Computed properties of In2SeBr6 (I4/m)

This crystal was modelled from Tl2SeBr6 (I4/m; itself a constructed crystal) by replacing Tl by In.

Method
HSE06: hybrid DFT (our DFT code), gave the structure
r2SCAN: meta-GGA DFT (our DFT code), relaxed for itself
PET-OMat-S: machine-learned potential, relaxed for itself
r2SCAN+rVV10: meta-GGA DFT (VASP), at the HSE06 geometry

Computing times, on virtual CPUs of a shared AMD EPYC server
Method | k-points | One run
HSE06 (our DFT code) | 5×5×5 | 58 s on 4 CPUs
r2SCAN (our DFT code) | 5×5×5 | 59 s on 1 CPU
r2SCAN+rVV10 (VASP) | 5×5×5 | not given
PET-OMat-S | n/a | under 1 s on 1 CPU
One run is the wall time to compute the 9-atom cell from scratch, at fixed geometry with those k-points, plus any analysis of its bands, orbitals and charges, which differs between methods.

A machine-learned potential finds that this structure, once disturbed, distorts and gains at least 9 meV per atom. The formation energy's elemental references include the Br2 molecule.

Structure
data_In2SeBr6
_symmetry_space_group_name_H-M 'I4/m'
_symmetry_Int_Tables_number 87
_cell_length_a 7.362
_cell_length_b 7.362
_cell_length_c 10.822
_cell_angle_alpha 90
_cell_angle_beta 90
_cell_angle_gamma 90
loop_
_atom_site_label
_atom_site_fract_x
_atom_site_fract_y
_atom_site_fract_z
Se1 0 0 0
Br1 0 0 0.2374
Br2 0.2046 0.2819 0
In1 0 0.5 0.25

Se has 6 Br at 2.56 to 2.57 Å.

Properties
Band gap (eV): HSE06 gives 2.37, r2SCAN gives 1.59, r2SCAN+rVV10 gives 1.83
Formation energy (eV/atom): HSE06 gives −0.437, r2SCAN gives −0.559, PET-OMat-S gives −0.544
Volume per atom (Å³): HSE06 gives 32.58, r2SCAN gives 31.47, PET-OMat-S gives 33.25
Harmonic-mean electron mass (m_e): r2SCAN gives 0.495

In HSE06 the gap is indirect. LDA in the program VASP disagrees on the volume per atom, giving 27.64 Å³. Local-orbital LDA in the program CP2K disagrees on the volume per atom, giving 28.11 Å³. The cohesive energies that follow leave out zero-point motion and spin-orbit coupling. Auxiliary-field quantum Monte Carlo (AFQMC, in our DFT code with VASP) gives a cohesive energy of 2.26 ± 0.10 eV/atom at the HSE06 geometry, while PBEsol gives 2.38, r2SCAN gives 2.13, Hartree-Fock gives 0.75 and the RPA on Hartree-Fock's orbitals gives 1.87.

Stability
At 0 K, HSE06 finds a vibration that is very soft or unstable, though r2SCAN finds no imaginary vibration at the zone centre.